Relaxed structures from a DFT study of the Si vacancy on Ni/Si-terminated δ-Ni2Si(101)

They can include metastable forms and reference structures, such as a clean host or a free molecule. Learned potentials proposed many of the starting structures, and made any amorphous part.

A slab (Ni76Si35), relaxed in r2SCAN with the first 48 atoms held:
111
Lattice="7.3951 -8.5699 0 7.3951 8.5699 0 0 0 24" pbc="T T F"
Ni 6.471 -5.901 6.5
Ni 2.773 2.669 6.5
Ni 6.471 2.669 6.5
Ni 10.168 2.669 6.5
Ni 4.622 -3.954 6.584
Ni 8.319 -3.954 6.584
Ni 4.622 4.616 6.584
Ni 8.319 4.616 6.584
Ni 2.773 0.09 6.927
Ni 6.471 0.09 6.927
Ni 10.168 0.09 6.927
Ni 13.866 0.09 6.927
Si 4.622 -1.643 7.201
Si 8.32 -1.643 7.201
Si 12.017 -1.643 7.201
Si 8.32 6.927 7.201
Si 6.471 -4.145 7.971
Si 10.168 -4.145 7.971
Si 6.471 4.425 7.971
Si 10.168 4.425 7.971
Ni 8.32 -5.878 8.246
Ni 4.622 2.692 8.246
Ni 8.32 2.692 8.246
Ni 12.017 2.692 8.246
Ni 2.773 -1.834 8.588
Ni 6.471 -1.834 8.588
Ni 10.168 -1.834 8.588
Ni 6.471 6.736 8.588
Ni 0.924 0.113 8.673
Ni 4.622 0.113 8.673
Ni 8.32 0.113 8.673
Ni 12.017 0.113 8.673
Si 6.471 -7.119 8.894
Si 2.773 1.451 8.894
Si 6.471 1.451 8.894
Si 10.168 1.451 8.894
Ni 4.622 -3.485 9.156
Ni 8.32 -3.485 9.156
Ni 4.622 5.085 9.156
Ni 8.32 5.085 9.156
Ni 6.471 -5.141 10.05
Ni 10.168 -5.141 10.05
Ni 6.471 3.429 10.05
Ni 10.168 3.429 10.05
Si 4.622 -1.507 10.312
Si 8.319 -1.507 10.312
Si 12.017 -1.507 10.312
Si 8.32 7.063 10.312
Ni 2.775 -0.146 10.516
Ni 6.471 -0.15 10.507
Ni 10.168 -0.15 10.507
Ni 13.864 -0.146 10.516
Ni 8.319 -6.793 10.605
Ni 4.606 1.77 10.593
Ni 8.32 1.77 10.584
Ni 12.033 1.77 10.593
Ni 2.776 -2.702 11.052
Ni 6.472 -2.698 11.064
Ni 10.167 -2.698 11.064
Ni 6.468 5.868 11.052
Si 4.628 -4.474 11.238
Si 8.32 -4.476 11.243
Si 4.617 4.096 11.238
Si 8.32 4.08 11.227
Si 6.495 -7.008 12.028
Si 2.749 1.562 12.028
Si 6.465 1.575 11.979
Si 10.174 1.575 11.98
Ni 0.924 -0.186 12.238
Ni 4.629 -0.197 12.242
Ni 8.32 -0.19 12.24
Ni 12.01 -0.197 12.242
Ni 6.487 -4.693 12.621
Ni 10.153 -4.693 12.621
Ni 6.465 3.881 12.62
Ni 10.174 3.881 12.62
Ni 4.625 -2.861 12.835
Ni 8.32 -2.859 12.846
Ni 12.015 -2.861 12.835
Ni 8.32 5.657 12.814
Si 2.766 -1.494 13.129
Ni 4.621 2.286 13.115
Ni 8.32 2.282 13.114
Ni 12.018 2.286 13.115
Si 6.478 7.076 13.129
Ni 8.32 -6.338 13.245
Si 6.469 -1.488 13.166
Si 10.17 -1.488 13.166
Ni 2.638 0.564 14.025
Ni 6.442 0.587 14.018
Ni 10.197 0.587 14.019
Ni 14.001 0.564 14.026
Ni 8.32 7.358 14.512
Si 8.319 -4.476 14.608
Si 4.613 -4.365 14.626
Ni 2.752 -3.151 14.632
Ni 6.498 -3.148 14.641
Ni 10.141 -3.149 14.641
Ni 4.575 -1.091 14.573
Ni 12.064 -1.091 14.573
Ni 8.319 -1.048 14.577
Si 8.32 4.131 14.644
Si 4.631 4.205 14.627
Ni 6.492 5.419 14.632
Ni 6.371 -5.726 14.844
Ni 2.873 2.844 14.844
Ni 6.451 2.821 14.888
Ni 10.188 2.821 14.888
Si 4.523 1.138 15.108
Si 12.116 1.138 15.108
Si 8.32 1.205 15.129

A slab (Ni76Si35), relaxed in r2SCAN with the first 48 atoms held:
111
Lattice="7.3951 -8.5699 0 7.3951 8.5699 0 0 0 24" pbc="T T F"
Ni 6.471 -5.901 6.5
Ni 2.773 2.669 6.5
Ni 6.471 2.669 6.5
Ni 10.168 2.669 6.5
Ni 4.622 -3.954 6.584
Ni 8.319 -3.954 6.584
Ni 4.622 4.616 6.584
Ni 8.319 4.616 6.584
Ni 2.773 0.09 6.927
Ni 6.471 0.09 6.927
Ni 10.168 0.09 6.927
Ni 13.866 0.09 6.927
Si 4.622 -1.643 7.201
Si 8.32 -1.643 7.201
Si 12.017 -1.643 7.201
Si 8.32 6.927 7.201
Si 6.471 -4.145 7.971
Si 10.168 -4.145 7.971
Si 6.471 4.425 7.971
Si 10.168 4.425 7.971
Ni 8.32 -5.878 8.246
Ni 4.622 2.692 8.246
Ni 8.32 2.692 8.246
Ni 12.017 2.692 8.246
Ni 2.773 -1.834 8.588
Ni 6.471 -1.834 8.588
Ni 10.168 -1.834 8.588
Ni 6.471 6.736 8.588
Ni 0.924 0.113 8.673
Ni 4.622 0.113 8.673
Ni 8.32 0.113 8.673
Ni 12.017 0.113 8.673
Si 6.471 -7.119 8.894
Si 2.773 1.451 8.894
Si 6.471 1.451 8.894
Si 10.168 1.451 8.894
Ni 4.622 -3.485 9.156
Ni 8.32 -3.485 9.156
Ni 4.622 5.085 9.156
Ni 8.32 5.085 9.156
Ni 6.471 -5.141 10.05
Ni 10.168 -5.141 10.05
Ni 6.471 3.429 10.05
Ni 10.168 3.429 10.05
Si 4.622 -1.507 10.312
Si 8.319 -1.507 10.312
Si 12.017 -1.507 10.312
Si 8.32 7.063 10.312
Ni 8.321 -6.797 10.537
Ni 2.779 -0.155 10.503
Ni 6.476 -0.155 10.517
Ni 13.858 -0.154 10.512
Ni 10.17 -0.149 10.488
Ni 4.633 1.779 10.569
Ni 8.333 1.771 10.595
Ni 11.996 1.774 10.582
Ni 6.46 -2.711 11.046
Ni 6.491 5.865 11.037
Ni 2.759 -2.7 11.053
Ni 10.159 -2.696 11.099
Si 4.624 -4.477 11.242
Si 8.319 4.114 11.236
Si 8.339 -4.462 11.28
Si 4.604 4.113 11.255
Si 6.461 -6.949 11.925
Si 2.79 1.633 11.909
Si 10.166 1.523 12.015
Si 6.474 1.591 11.953
Ni 0.931 -0.154 12.207
Ni 4.608 -0.186 12.24
Ni 12 -0.182 12.247
Ni 8.36 -0.242 12.258
Ni 6.471 3.891 12.616
Ni 10.153 3.872 12.615
Ni 6.462 -4.656 12.667
Ni 10.219 -4.588 12.796
Ni 4.583 -2.83 12.805
Ni 12.053 -2.764 12.791
Ni 8.31 5.733 12.848
Ni 8.298 -2.85 12.864
Ni 8.347 -6.241 12.981
Si 2.742 -1.453 13.146
Si 6.452 -1.501 13.135
Ni 4.624 2.272 13.098
Ni 8.309 2.253 13.119
Ni 12.011 2.29 13.107
Si 6.514 7.148 13.13
Si 10.156 -1.684 13.409
Ni 10.166 0.508 14.047
Ni 6.468 0.585 13.975
Ni 2.721 0.657 13.954
Ni 13.96 0.684 13.976
Si 4.611 4.271 14.452
Ni 8.413 -4.565 14.626
Si 4.561 -4.337 14.57
Ni 6.471 -3.153 14.627
Ni 2.707 -3.13 14.621
Ni 4.589 -1.083 14.567
Ni 8.236 -1.061 14.608
Ni 0.93 -0.951 14.56
Ni 12.13 -1.019 14.574
Si 8.285 4.12 14.594
Ni 6.477 5.465 14.611
Ni 6.401 2.83 14.895
Ni 10.16 2.8 14.88
Ni 6.302 -5.719 14.958
Ni 3.071 2.765 15.048
Si 8.355 -6.949 15.124
Si 4.634 1.111 15.12
Si 8.304 1.21 15.146
Si 12.045 1.194 15.11

A slab (Ni76Si35), relaxed in r2SCAN with the first 48 atoms held:
111
Lattice="7.3951 -8.5699 0 7.3951 8.5699 0 0 0 24" pbc="T T F"
Ni 6.471 -5.901 6.5
Ni 2.773 2.669 6.5
Ni 6.471 2.669 6.5
Ni 10.168 2.669 6.5
Ni 4.622 -3.954 6.584
Ni 8.319 -3.954 6.584
Ni 4.622 4.616 6.584
Ni 8.319 4.616 6.584
Ni 2.773 0.09 6.927
Ni 6.471 0.09 6.927
Ni 10.168 0.09 6.927
Ni 13.866 0.09 6.927
Si 4.622 -1.643 7.201
Si 8.32 -1.643 7.201
Si 12.017 -1.643 7.201
Si 8.32 6.927 7.201
Si 6.471 -4.145 7.971
Si 10.168 -4.145 7.971
Si 6.471 4.425 7.971
Si 10.168 4.425 7.971
Ni 8.32 -5.878 8.246
Ni 4.622 2.692 8.246
Ni 8.32 2.692 8.246
Ni 12.017 2.692 8.246
Ni 2.773 -1.834 8.588
Ni 6.471 -1.834 8.588
Ni 10.168 -1.834 8.588
Ni 6.471 6.736 8.588
Ni 0.924 0.113 8.673
Ni 4.622 0.113 8.673
Ni 8.32 0.113 8.673
Ni 12.017 0.113 8.673
Si 6.471 -7.119 8.894
Si 2.773 1.451 8.894
Si 6.471 1.451 8.894
Si 10.168 1.451 8.894
Ni 4.622 -3.485 9.156
Ni 8.32 -3.485 9.156
Ni 4.622 5.085 9.156
Ni 8.32 5.085 9.156
Ni 6.471 -5.141 10.05
Ni 10.168 -5.141 10.05
Ni 6.471 3.429 10.05
Ni 10.168 3.429 10.05
Si 4.622 -1.507 10.312
Si 8.319 -1.507 10.312
Si 12.017 -1.507 10.312
Si 8.32 7.063 10.312
Ni 2.773 -0.158 10.507
Ni 6.466 -0.146 10.477
Ni 13.871 -0.146 10.477
Ni 8.322 -6.809 10.557
Ni 10.168 -0.173 10.559
Ni 4.62 1.761 10.557
Ni 8.323 1.782 10.573
Ni 12.014 1.782 10.574
Ni 10.168 -2.767 11.013
Ni 2.773 -2.662 11.1
Ni 6.491 -2.663 11.121
Ni 6.45 5.907 11.121
Si 8.321 -4.489 11.265
Si 4.627 -4.413 11.261
Si 4.62 4.081 11.265
Si 8.315 4.157 11.261
Si 6.45 -6.987 11.947
Si 6.492 1.583 11.947
Si 10.168 1.664 11.921
Si 2.773 1.555 11.961
Ni 0.905 -0.203 12.232
Ni 4.642 -0.203 12.232
Ni 8.227 -0.204 12.239
Ni 12.11 -0.204 12.238
Ni 6.458 -4.664 12.641
Ni 6.483 3.906 12.64
Ni 10.168 3.945 12.639
Ni 10.168 -4.739 12.697
Ni 8.415 -2.939 12.921
Ni 11.921 -2.939 12.921
Ni 4.627 -2.778 12.895
Si 10.168 -1.354 12.857
Ni 8.315 5.793 12.895
Ni 8.284 -6.311 13.028
Ni 4.657 2.259 13.028
Ni 8.332 2.311 13.105
Ni 12.005 2.311 13.105
Si 2.773 -1.347 13.215
Si 6.523 -1.567 13.306
Si 6.418 7.003 13.306
Ni 10.169 0.655 13.932
Ni 6.504 0.557 13.98
Ni 13.833 0.557 13.98
Ni 2.773 0.841 14.099
Si 4.633 -4.336 14.602
Ni 2.773 -3.081 14.646
Si 10.168 -3.065 14.617
Ni 8.533 -1.102 14.564
Ni 11.805 -1.102 14.564
Ni 0.986 -0.88 14.608
Ni 4.56 -0.88 14.608
Si 8.308 4.235 14.601
Ni 6.66 -3.324 14.669
Ni 6.281 5.245 14.669
Ni 8.664 -4.79 14.775
Ni 4.277 3.78 14.776
Ni 6.362 -5.798 14.899
Ni 6.58 2.772 14.898
Ni 10.168 2.878 14.894
Si 8.239 -7.156 15.14
Si 8.343 1.196 15.112
Si 11.994 1.196 15.113
Si 4.702 1.413 15.14

A slab (Ni76Si35), relaxed in r2SCAN with the first 48 atoms held:
111
Lattice="7.3951 -8.5699 0 7.3951 8.5699 0 0 0 24" pbc="T T F"
Ni 6.471 -5.901 6.5
Ni 2.773 2.669 6.5
Ni 6.471 2.669 6.5
Ni 10.168 2.669 6.5
Ni 4.622 -3.954 6.584
Ni 8.319 -3.954 6.584
Ni 4.622 4.616 6.584
Ni 8.319 4.616 6.584
Ni 2.773 0.09 6.927
Ni 6.471 0.09 6.927
Ni 10.168 0.09 6.927
Ni 13.866 0.09 6.927
Si 4.622 -1.643 7.201
Si 8.32 -1.643 7.201
Si 12.017 -1.643 7.201
Si 8.32 6.927 7.201
Si 6.471 -4.145 7.971
Si 10.168 -4.145 7.971
Si 6.471 4.425 7.971
Si 10.168 4.425 7.971
Ni 8.32 -5.878 8.246
Ni 4.622 2.692 8.246
Ni 8.32 2.692 8.246
Ni 12.017 2.692 8.246
Ni 2.773 -1.834 8.588
Ni 6.471 -1.834 8.588
Ni 10.168 -1.834 8.588
Ni 6.471 6.736 8.588
Ni 0.924 0.113 8.673
Ni 4.622 0.113 8.673
Ni 8.32 0.113 8.673
Ni 12.017 0.113 8.673
Si 6.471 -7.119 8.894
Si 2.773 1.451 8.894
Si 6.471 1.451 8.894
Si 10.168 1.451 8.894
Ni 4.622 -3.485 9.156
Ni 8.32 -3.485 9.156
Ni 4.622 5.085 9.156
Ni 8.32 5.085 9.156
Ni 6.471 -5.141 10.05
Ni 10.168 -5.141 10.05
Ni 6.471 3.429 10.05
Ni 10.168 3.429 10.05
Si 4.622 -1.507 10.312
Si 8.319 -1.507 10.312
Si 12.017 -1.507 10.312
Si 8.32 7.063 10.312
Ni 2.777 -0.151 10.507
Ni 6.473 -0.153 10.502
Ni 10.173 -0.155 10.52
Ni 13.854 -0.155 10.523
Ni 8.313 -6.799 10.583
Ni 4.624 1.776 10.581
Ni 8.322 1.776 10.585
Ni 12.019 1.763 10.59
Ni 2.78 -2.697 11.066
Ni 6.479 -2.688 11.085
Ni 10.157 -2.696 11.075
Ni 6.47 5.868 11.055
Si 4.615 -4.47 11.234
Si 4.627 4.131 11.237
Si 8.317 4.112 11.239
Si 8.324 -4.494 11.254
Si 6.478 -7.009 12.008
Si 2.781 1.589 11.968
Si 6.47 1.57 11.967
Si 10.157 1.563 11.99
Ni 0.926 -0.166 12.227
Ni 4.628 -0.208 12.238
Ni 8.315 -0.195 12.248
Ni 12.01 -0.226 12.305
Ni 6.451 -4.693 12.606
Ni 10.225 -4.678 12.616
Ni 6.451 3.898 12.614
Ni 10.15 3.881 12.625
Ni 8.327 5.732 12.84
Ni 4.624 -2.885 12.867
Ni 8.316 -2.935 12.894
Ni 12.017 -2.775 12.86
Ni 8.343 -6.262 13.091
Ni 4.642 2.255 13.114
Ni 8.296 2.289 13.105
Ni 12.001 2.289 13.078
Si 6.478 7.113 13.118
Si 2.779 -1.497 13.152
Si 6.479 -1.53 13.194
Si 10.15 -1.5 13.167
Ni 2.741 0.576 13.975
Ni 6.459 0.565 14.003
Ni 10.248 0.579 14.028
Ni 13.822 0.591 14.034
Ni 0.9 -0.967 14.527
Si 4.659 4.182 14.534
Si 4.592 -4.422 14.643
Ni 2.759 -3.155 14.649
Ni 10.122 -3.206 14.621
Ni 4.609 -1.09 14.583
Ni 8.338 -1.082 14.574
Si 8.309 4.144 14.6
Ni 6.517 5.425 14.592
Ni 6.505 -3.214 14.657
Ni 6.422 -5.736 14.825
Si 8.35 -4.558 14.752
Ni 2.907 2.81 14.854
Ni 6.469 2.804 14.885
Ni 10.113 2.802 14.896
Si 4.582 1.144 15.138
Si 8.339 1.152 15.097
Si 12.036 1.458 15.188
Ni 8.323 -7.123 15.293

A slab (Ni76Si35), relaxed in r2SCAN with the first 48 atoms held:
111
Lattice="7.3951 -8.5699 0 7.3951 8.5699 0 0 0 24" pbc="T T F"
Ni 6.471 -5.901 6.5
Ni 2.773 2.669 6.5
Ni 6.471 2.669 6.5
Ni 10.168 2.669 6.5
Ni 4.622 -3.954 6.584
Ni 8.319 -3.954 6.584
Ni 4.622 4.616 6.584
Ni 8.319 4.616 6.584
Ni 2.773 0.09 6.927
Ni 6.471 0.09 6.927
Ni 10.168 0.09 6.927
Ni 13.866 0.09 6.927
Si 4.622 -1.643 7.201
Si 8.32 -1.643 7.201
Si 12.017 -1.643 7.201
Si 8.32 6.927 7.201
Si 6.471 -4.145 7.971
Si 10.168 -4.145 7.971
Si 6.471 4.425 7.971
Si 10.168 4.425 7.971
Ni 8.32 -5.878 8.246
Ni 4.622 2.692 8.246
Ni 8.32 2.692 8.246
Ni 12.017 2.692 8.246
Ni 2.773 -1.834 8.588
Ni 6.471 -1.834 8.588
Ni 10.168 -1.834 8.588
Ni 6.471 6.736 8.588
Ni 0.924 0.113 8.673
Ni 4.622 0.113 8.673
Ni 8.32 0.113 8.673
Ni 12.017 0.113 8.673
Si 6.471 -7.119 8.894
Si 2.773 1.451 8.894
Si 6.471 1.451 8.894
Si 10.168 1.451 8.894
Ni 4.622 -3.485 9.156
Ni 8.32 -3.485 9.156
Ni 4.622 5.085 9.156
Ni 8.32 5.085 9.156
Ni 6.471 -5.141 10.05
Ni 10.168 -5.141 10.05
Ni 6.471 3.429 10.05
Ni 10.168 3.429 10.05
Si 4.622 -1.507 10.312
Si 8.319 -1.507 10.312
Si 12.017 -1.507 10.312
Si 8.32 7.063 10.312
Ni 2.773 -0.148 10.531
Ni 6.468 -0.148 10.535
Ni 10.168 -0.148 10.494
Ni 13.869 -0.149 10.535
Ni 8.327 -6.801 10.602
Ni 4.615 1.769 10.602
Ni 8.307 1.773 10.584
Ni 12.03 1.773 10.585
Ni 2.773 -2.721 11.013
Ni 6.477 -2.714 11.026
Ni 10.168 -2.703 11.037
Ni 6.465 5.856 11.026
Si 4.622 -4.48 11.234
Si 8.323 -4.493 11.242
Si 4.619 4.077 11.242
Si 8.32 4.09 11.234
Si 6.49 -6.977 12.014
Si 2.773 1.602 12.029
Si 6.452 1.594 12.013
Si 10.168 1.583 11.972
Ni 8.353 -0.172 12.23
Ni 11.984 -0.173 12.23
Ni 0.935 -0.155 12.266
Ni 4.612 -0.155 12.266
Ni 6.481 -4.671 12.612
Ni 10.169 -4.671 12.612
Ni 6.46 3.899 12.613
Ni 10.168 3.915 12.629
Ni 4.626 -2.828 12.78
Ni 8.337 -2.842 12.805
Ni 12 -2.842 12.804
Ni 8.316 5.742 12.78
Si 2.773 -1.44 13.017
Si 6.507 -1.456 13.062
Ni 8.329 2.3 13.102
Ni 12.008 2.3 13.103
Si 6.435 7.114 13.062
Ni 8.323 -6.309 13.218
Si 10.168 -1.453 13.155
Ni 4.62 2.261 13.219
Ni 6.365 0.591 14.009
Ni 10.169 0.624 14.035
Ni 13.973 0.59 14.01
Ni 2.774 0.618 14.066
Ni 4.646 -1.136 14.537
Ni 8.296 7.434 14.537
Si 8.305 -4.411 14.588
Si 4.609 -4.345 14.575
Ni 6.482 -3.095 14.59
Ni 10.168 -3.108 14.625
Ni 8.287 -1.056 14.553
Ni 12.051 -1.056 14.553
Si 4.637 4.16 14.589
Si 8.333 4.225 14.576
Ni 6.46 5.475 14.591
Ni 2.773 -3.041 14.653
Ni 6.373 -5.695 14.824
Ni 2.773 2.903 14.796
Ni 6.569 2.875 14.824
Ni 10.168 2.882 14.871
Si 8.24 1.176 15.108
Si 12.097 1.175 15.108
Si 2.773 -0.994 15.649

A slab (Ni76Si35), relaxed in r2SCAN with the first 48 atoms held:
111
Lattice="7.3951 -8.5699 0 7.3951 8.5699 0 0 0 24" pbc="T T F"
Ni 6.471 -5.901 6.5
Ni 2.773 2.669 6.5
Ni 6.471 2.669 6.5
Ni 10.168 2.669 6.5
Ni 4.622 -3.954 6.584
Ni 8.319 -3.954 6.584
Ni 4.622 4.616 6.584
Ni 8.319 4.616 6.584
Ni 2.773 0.09 6.927
Ni 6.471 0.09 6.927
Ni 10.168 0.09 6.927
Ni 13.866 0.09 6.927
Si 4.622 -1.643 7.201
Si 8.32 -1.643 7.201
Si 12.017 -1.643 7.201
Si 8.32 6.927 7.201
Si 6.471 -4.145 7.971
Si 10.168 -4.145 7.971
Si 6.471 4.425 7.971
Si 10.168 4.425 7.971
Ni 8.32 -5.878 8.246
Ni 4.622 2.692 8.246
Ni 8.32 2.692 8.246
Ni 12.017 2.692 8.246
Ni 2.773 -1.834 8.588
Ni 6.471 -1.834 8.588
Ni 10.168 -1.834 8.588
Ni 6.471 6.736 8.588
Ni 0.924 0.113 8.673
Ni 4.622 0.113 8.673
Ni 8.32 0.113 8.673
Ni 12.017 0.113 8.673
Si 6.471 -7.119 8.894
Si 2.773 1.451 8.894
Si 6.471 1.451 8.894
Si 10.168 1.451 8.894
Ni 4.622 -3.485 9.156
Ni 8.32 -3.485 9.156
Ni 4.622 5.085 9.156
Ni 8.32 5.085 9.156
Ni 6.471 -5.141 10.05
Ni 10.168 -5.141 10.05
Ni 6.471 3.429 10.05
Ni 10.168 3.429 10.05
Si 4.622 -1.507 10.312
Si 8.319 -1.507 10.312
Si 12.017 -1.507 10.312
Si 8.32 7.063 10.312
Ni 10.163 -0.156 10.541
Ni 2.79 -0.146 10.498
Ni 6.468 -0.148 10.49
Ni 8.268 -6.8 10.602
Ni 13.86 -0.152 10.574
Ni 4.629 1.771 10.575
Ni 8.344 1.778 10.593
Ni 12.046 1.763 10.654
Ni 2.784 -2.702 11.049
Ni 10.138 -2.735 11.007
Ni 6.478 5.829 10.985
Ni 6.483 -2.687 11.082
Si 4.609 -4.478 11.227
Si 4.631 4.09 11.222
Si 8.323 4.098 11.24
Si 8.315 -4.51 11.251
Si 2.782 1.609 11.954
Si 6.478 1.58 11.967
Si 10.166 1.537 12.068
Si 6.459 -7.106 12.226
Ni 4.647 -0.199 12.236
Ni 8.253 -0.168 12.239
Ni 1 -0.14 12.216
Ni 11.985 -0.21 12.306
Ni 6.405 -4.727 12.572
Ni 10.24 -4.648 12.625
Ni 6.452 3.942 12.636
Ni 10.173 3.88 12.614
Ni 12.007 -2.742 12.745
Ni 4.628 -2.862 12.84
Ni 8.334 5.757 12.805
Ni 8.288 -2.984 12.912
Si 6.544 7.18 12.912
Si 10.038 -1.489 12.979
Ni 8.364 -6.208 13.083
Si 2.795 -1.468 13.14
Ni 4.65 2.252 13.106
Ni 8.291 2.318 13.11
Si 6.473 -1.51 13.218
Ni 11.962 2.212 13.256
Ni 2.75 0.604 13.974
Ni 6.477 0.605 14.034
Ni 10.334 0.48 14.114
Ni 13.608 0.42 14.261
Ni 0.871 -0.953 14.498
Si 4.667 4.171 14.464
Si 4.573 -4.481 14.575
Ni 6.463 -3.233 14.638
Ni 2.785 -3.128 14.619
Ni 10.233 -3.062 14.605
Si 11.955 -1.185 14.61
Ni 4.609 -1.06 14.579
Ni 8.344 -1.101 14.555
Si 8.252 4.302 14.606
Ni 6.383 5.628 14.569
Ni 6.466 -5.761 14.734
Si 8.363 -4.496 14.762
Ni 2.887 2.856 14.848
Ni 9.98 2.863 14.842
Ni 6.502 2.884 14.887
Si 8.402 1.129 15.086
Si 4.583 1.178 15.149
Ni 8.264 -7.17 15.228

A slab (Ni76Si35), relaxed in r2SCAN with the first 48 atoms held:
111
Lattice="7.3951 -8.5699 0 7.3951 8.5699 0 0 0 24" pbc="T T F"
Ni 6.471 -5.901 6.5
Ni 2.773 2.669 6.5
Ni 6.471 2.669 6.5
Ni 10.168 2.669 6.5
Ni 4.622 -3.954 6.584
Ni 8.319 -3.954 6.584
Ni 4.622 4.616 6.584
Ni 8.319 4.616 6.584
Ni 2.773 0.09 6.927
Ni 6.471 0.09 6.927
Ni 10.168 0.09 6.927
Ni 13.866 0.09 6.927
Si 4.622 -1.643 7.201
Si 8.32 -1.643 7.201
Si 12.017 -1.643 7.201
Si 8.32 6.927 7.201
Si 6.471 -4.145 7.971
Si 10.168 -4.145 7.971
Si 6.471 4.425 7.971
Si 10.168 4.425 7.971
Ni 8.32 -5.878 8.246
Ni 4.622 2.692 8.246
Ni 8.32 2.692 8.246
Ni 12.017 2.692 8.246
Ni 2.773 -1.834 8.588
Ni 6.471 -1.834 8.588
Ni 10.168 -1.834 8.588
Ni 6.471 6.736 8.588
Ni 0.924 0.113 8.673
Ni 4.622 0.113 8.673
Ni 8.32 0.113 8.673
Ni 12.017 0.113 8.673
Si 6.471 -7.119 8.894
Si 2.773 1.451 8.894
Si 6.471 1.451 8.894
Si 10.168 1.451 8.894
Ni 4.622 -3.485 9.156
Ni 8.32 -3.485 9.156
Ni 4.622 5.085 9.156
Ni 8.32 5.085 9.156
Ni 6.471 -5.141 10.05
Ni 10.168 -5.141 10.05
Ni 6.471 3.429 10.05
Ni 10.168 3.429 10.05
Si 4.622 -1.507 10.312
Si 8.319 -1.507 10.312
Si 12.017 -1.507 10.312
Si 8.32 7.063 10.312
Ni 13.863 -0.155 10.543
Ni 6.475 -0.146 10.511
Ni 10.166 -0.147 10.501
Ni 8.34 -6.811 10.604
Ni 2.777 -0.154 10.553
Ni 4.603 1.776 10.605
Ni 8.311 1.773 10.583
Ni 12.021 1.769 10.582
Ni 2.77 -2.744 10.975
Ni 6.502 -2.698 11.049
Ni 6.456 5.84 11.01
Ni 10.155 -2.686 11.072
Si 4.616 -4.511 11.221
Si 4.632 4.08 11.237
Si 8.315 4.113 11.238
Si 8.323 -4.496 11.254
Si 6.454 -6.969 12.004
Si 6.464 1.585 11.997
Si 10.161 1.588 11.97
Si 2.808 1.558 12.094
Ni 8.334 -0.209 12.24
Ni 11.96 -0.148 12.249
Ni 0.934 -0.162 12.298
Ni 4.679 -0.142 12.253
Ni 6.449 -4.67 12.617
Ni 10.209 -4.692 12.589
Ni 6.498 3.916 12.625
Ni 10.121 3.951 12.639
Ni 4.64 -2.885 12.747
Ni 11.989 -2.869 12.835
Ni 8.307 5.873 12.775
Ni 8.332 -2.936 12.897
Si 2.863 -1.44 12.905
Si 6.385 7.12 12.986
Ni 8.307 -6.255 13.092
Ni 8.329 2.258 13.106
Ni 11.972 2.342 13.112
Si 6.506 -1.51 13.15
Si 10.137 -1.5 13.211
Ni 4.675 2.272 13.223
Ni 13.918 0.535 14.004
Ni 6.371 0.58 14.004
Ni 10.136 0.614 14.035
Ni 2.921 0.501 14.073
Ni 4.637 -1.27 14.493
Si 8.331 4.175 14.456
Ni 6.53 -3.179 14.643
Ni 10.135 -3.211 14.649
Ni 2.642 -2.945 14.591
Ni 8.281 -1.072 14.584
Ni 12.006 -1.078 14.557
Si 1.034 -0.851 14.622
Si 4.677 4.176 14.615
Ni 6.52 5.539 14.587
Si 4.547 -4.21 14.661
Ni 6.281 -5.723 14.85
Si 8.297 -4.594 14.763
Ni 2.829 2.823 14.755
Ni 6.575 2.874 14.849
Ni 10.194 2.902 14.883
Si 8.225 1.168 15.133
Si 12.046 1.159 15.102
Ni 8.38 -7.176 15.275
